Relaxed surfaces of HgPd2Ga3Rh2 (P4/mmm)

Miller indices refer to the conventional cell with roughly a = 3.0 Å, c = 12.6 Å. A slab's termination, or an adsorbate's site, needn't be the most stable one. Unless it was free, the lattice is the bulk crystal's, which may come from another functional.

A (104) slab (15 Ga, 5 Hg, 10 Pd and 10 Rh atoms), relaxed in r2SCAN:
40
Lattice="2.9924 0 0 0 17.822 0 0 0 23.7895" pbc="T T F"
Ga 0 5.018 7.193
Hg 0 9.812 7.181
Ga 0 0.838 7.278
Pd 1.496 7.12 7.379
Rh 1.496 2.947 7.487
Ga 0 14.517 7.476
Rh 1.496 16.585 7.678
Pd 1.496 12.37 7.775
Ga 0 3.102 9.491
Pd 1.496 5.23 9.47
Rh 1.496 0.977 9.638
Hg 0 7.851 9.658
Ga 0 16.676 9.674
Ga 0 12.438 9.829
Rh 1.496 14.538 9.826
Pd 1.496 10.323 10.016
Pd 1.496 3.236 11.611
Ga 0 1.11 11.688
Rh 1.496 16.804 11.804
Hg 0 5.763 11.895
Ga 0 14.674 11.895
Rh 1.496 12.544 11.986
Ga 0 10.416 12.102
Pd 1.496 8.291 12.179
Pd 1.496 1.203 13.773
Rh 1.496 14.81 13.964
Ga 0 16.91 13.961
Hg 0 3.676 14.132
Ga 0 12.672 14.115
Rh 1.496 10.549 14.151
Pd 1.496 6.297 14.32
Ga 0 8.424 14.298
Pd 1.496 16.979 16.014
Rh 1.496 12.763 16.112
Rh 1.496 8.579 16.303
Ga 0 14.831 16.314
Pd 1.496 4.406 16.411
Ga 0 10.688 16.511
Hg 0 1.714 16.608
Ga 0 6.508 16.597

A (001) slab (6 Ga, 2 Hg, 4 Pd and 4 Rh atoms), relaxed in r2SCAN:
16
Lattice="4.232 0 0 0 4.232 0 0 0 27.5441" pbc="T T F"
Hg 0 0 7.345
Pd 2.116 0 9.227
Pd 0 2.116 9.227
Ga 2.116 2.116 10.646
Ga 0 0 10.748
Rh 2.116 0 12.243
Rh 0 2.116 12.243
Ga 2.116 2.116 13.748
Ga 0 0 13.796
Rh 2.116 0 15.301
Rh 0 2.116 15.301
Ga 2.116 2.116 16.797
Ga 0 0 16.898
Pd 2.116 0 18.317
Pd 0 2.116 18.317
Hg 2.116 2.116 20.199

A (103) slab (30 Ga, 10 Hg, 20 Pd and 20 Rh atoms), relaxed in r2SCAN with the first 30 atoms held:
80
Lattice="5.9849 0 0 0 15.9669 0 0 0 26.7133" pbc="T T F"
Rh 1.496 3.375 11.274
Rh 4.489 3.375 11.274
Ga 0 1.256 11.642
Ga 2.992 1.256 11.642
Hg 0 12.602 12.119
Hg 2.992 12.602 12.119
Pd 1.496 15.166 12.053
Pd 4.489 15.166 12.053
Pd 1.496 10.038 12.185
Pd 4.489 10.038 12.185
Ga 0 7.981 12.596
Ga 2.992 7.981 12.596
Rh 1.496 5.862 12.965
Rh 4.489 5.862 12.965
Ga 0 3.777 13.357
Ga 2.992 3.777 13.357
Rh 1.496 1.693 13.749
Rh 4.489 1.693 13.749
Ga 0 15.54 14.117
Ga 2.992 15.54 14.117
Pd 1.496 13.483 14.528
Pd 4.489 13.483 14.528
Hg 0 10.919 14.594
Hg 2.992 10.919 14.594
Pd 1.496 8.355 14.66
Pd 4.489 8.355 14.66
Ga 0 6.299 15.071
Ga 2.992 6.299 15.071
Rh 1.496 4.179 15.439
Rh 4.489 4.179 15.439
Hg 0 15.599 7.172
Pd 1.454 13.134 7.519
Pd 4.531 13.134 7.519
Ga 0 11.086 7.553
Ga 2.992 11.15 7.634
Hg 2.992 15.383 7.872
Rh 1.5 9.156 8.149
Rh 4.485 9.156 8.149
Ga 0 7.083 8.209
Ga 2.992 7.08 8.198
Rh 1.499 5.131 8.887
Rh 4.486 5.131 8.887
Ga 0 3.116 8.961
Ga 2.992 3.094 8.983
Pd 1.477 1.07 9.519
Pd 4.508 1.07 9.519
Hg 0 14.285 9.751
Pd 1.489 11.68 9.854
Pd 4.496 11.68 9.854
Ga 0 9.594 10.114
Ga 2.992 9.601 10.119
Rh 1.497 7.541 10.578
Rh 4.488 7.541 10.578
Ga 0 5.467 10.872
Ga 2.992 5.46 10.871
Ga 0 2.094 15.843
Ga 2.992 2.088 15.841
Rh 1.495 0.014 16.135
Rh 4.49 0.014 16.135
Ga 0 13.92 16.594
Ga 2.992 13.927 16.6
Pd 1.504 11.841 16.859
Pd 4.481 11.841 16.859
Hg 2.992 9.236 16.962
Pd 1.516 6.485 17.194
Pd 4.469 6.485 17.194
Ga 0 4.461 17.731
Rh 1.494 2.423 17.826
Rh 4.491 2.423 17.826
Ga 2.992 4.439 17.753
Ga 0 0.474 18.515
Ga 2.992 0.471 18.504
Rh 1.492 14.366 18.564
Rh 4.493 14.366 18.564
Hg 0 8.138 18.841
Ga 0 12.371 19.08
Pd 1.538 10.388 19.194
Pd 4.446 10.388 19.194
Ga 2.992 12.435 19.16
Hg 2.992 7.922 19.542

A (103) slab (30 Ga, 10 Hg, 20 Pd and 20 Rh atoms), relaxed in r2SCAN with the first 30 atoms held:
80
Lattice="2.9924 0 0 0 31.9338 0 0 0 26.8454" pbc="T T F"
Rh 1.496 1.693 11.34
Rh 1.496 17.66 11.34
Ga 0 15.54 11.708
Ga 0 31.507 11.708
Pd 1.496 13.483 12.119
Pd 1.496 29.45 12.119
Hg 0 10.919 12.185
Hg 0 26.886 12.185
Pd 1.496 8.355 12.251
Pd 1.496 24.322 12.251
Ga 0 6.299 12.662
Ga 0 22.266 12.662
Rh 1.496 4.179 13.031
Rh 1.496 20.146 13.031
Ga 0 2.095 13.423
Ga 0 18.062 13.423
Rh 1.496 0.01 13.815
Rh 1.496 15.977 13.815
Ga 0 13.858 14.183
Ga 0 29.825 14.183
Pd 1.496 11.801 14.594
Pd 1.496 27.768 14.594
Pd 1.496 6.673 14.726
Hg 0 9.237 14.66
Pd 1.496 22.64 14.726
Hg 0 25.204 14.66
Ga 0 4.616 15.137
Ga 0 20.583 15.137
Rh 1.496 2.497 15.505
Rh 1.496 18.464 15.505
Hg 0 29.916 6.893
Pd 1.496 0.385 7.288
Pd 1.496 27.5 7.517
Ga 0 25.429 7.616
Ga 0 9.375 7.818
Rh 1.496 23.455 8.214
Ga 0 5.359 8.276
Rh 1.496 7.429 8.26
Ga 0 21.36 8.287
Rh 1.496 3.426 8.947
Ga 0 1.369 9.045
Rh 1.496 19.386 8.962
Ga 0 17.324 9.06
Hg 0 12.78 9.414
Pd 1.496 10.214 9.737
Pd 1.496 15.261 9.659
Hg 0 28.607 9.696
Pd 1.496 31.119 9.731
Pd 1.496 25.991 9.869
Ga 0 7.98 10.223
Ga 0 23.895 10.179
Rh 1.496 5.864 10.634
Rh 1.496 21.826 10.635
Ga 0 3.779 10.929
Ga 0 19.747 10.938
Ga 0 0.41 15.916
Ga 0 16.376 15.908
Rh 1.496 14.297 16.211
Rh 1.496 30.259 16.212
Ga 0 28.144 16.623
Ga 0 12.228 16.666
Pd 1.496 10.133 16.976
Pd 1.496 5.004 17.114
Hg 0 7.517 17.149
Pd 1.496 25.909 17.109
Pd 1.496 20.862 17.186
Hg 0 23.343 17.431
Ga 0 2.821 17.8
Ga 0 18.799 17.786
Rh 1.496 0.764 17.899
Rh 1.496 16.737 17.883
Rh 1.496 12.668 18.632
Ga 0 14.763 18.559
Rh 1.496 28.694 18.586
Ga 0 30.764 18.569
Ga 0 26.748 19.028
Ga 0 10.695 19.23
Pd 1.496 8.623 19.329
Pd 1.496 3.804 19.557
Hg 0 6.207 19.952

A (107) slab (21 Ga, 7 Hg, 14 Pd and 14 Rh atoms), relaxed in r2SCAN with the first 24 atoms held:
56
Lattice="2.9924 0 0 0 24.7615 0 0 0 27.7371" pbc="T T F"
Rh 1.496 8.12 11.633
Ga 0 24.125 11.771
Hg 0 17.167 11.957
Ga 0 10.209 12.143
Rh 1.496 1.453 12.281
Pd 1.496 12.259 12.588
Ga 0 3.521 12.755
Pd 1.496 19.544 12.922
Rh 1.496 5.588 13.229
Ga 0 21.593 13.367
Hg 0 14.636 13.553
Ga 0 7.678 13.739
Rh 1.496 23.683 13.877
Pd 1.496 9.727 14.184
Ga 0 0.989 14.351
Pd 1.496 17.012 14.517
Rh 1.496 3.057 14.825
Ga 0 19.062 14.963
Hg 0 12.104 15.149
Ga 0 5.146 15.334
Rh 1.496 21.152 15.473
Pd 1.496 7.196 15.78
Ga 0 23.219 15.947
Pd 1.496 14.481 16.113
Hg 0 0.636 6.97
Pd 1.496 2.661 8.212
Ga 0 4.744 8.427
Hg 0 22.457 8.496
Rh 1.496 6.598 9.2
Ga 0 8.685 9.386
Pd 1.496 24.623 9.736
Ga 0 1.945 10.189
Rh 1.496 10.628 10.152
Hg 0 19.779 10.202
Ga 0 12.704 10.382
Rh 1.496 3.976 10.729
Ga 0 6.077 11.148
Pd 1.496 14.674 11.138
Pd 1.496 22.061 11.297
Rh 1.496 0.543 16.393
Ga 0 16.537 16.597
Ga 0 2.653 17.006
Hg 0 9.521 17.009
Rh 1.496 18.618 16.977
Pd 1.496 4.671 17.337
Ga 0 20.664 17.541
Pd 1.496 12.058 17.567
Rh 1.496 22.763 17.933
Ga 0 14.028 18.324
Ga 0 0.073 18.556
Rh 1.496 16.109 18.563
Pd 1.496 2.07 18.961
Ga 0 18.051 19.315
Rh 1.496 20.129 19.469
Ga 0 21.996 20.235
Pd 1.496 24.043 20.445

A (001) slab (3 Ga, 1 Hg, 2 Pd and 2 Rh atoms), relaxed in r2SCAN with the first 3 atoms held:
8
Lattice="2.9924 0 0 0 2.9924 0 0 0 25.4609" pbc="T T F"
Ga 0 0 11.689
Rh 1.496 1.496 13.192
Ga 0 0 14.738
Pd 1.496 1.496 7.18
Ga 0 0 8.576
Rh 1.496 1.496 10.201
Pd 1.496 1.496 16.242
Hg 0 0 18.422
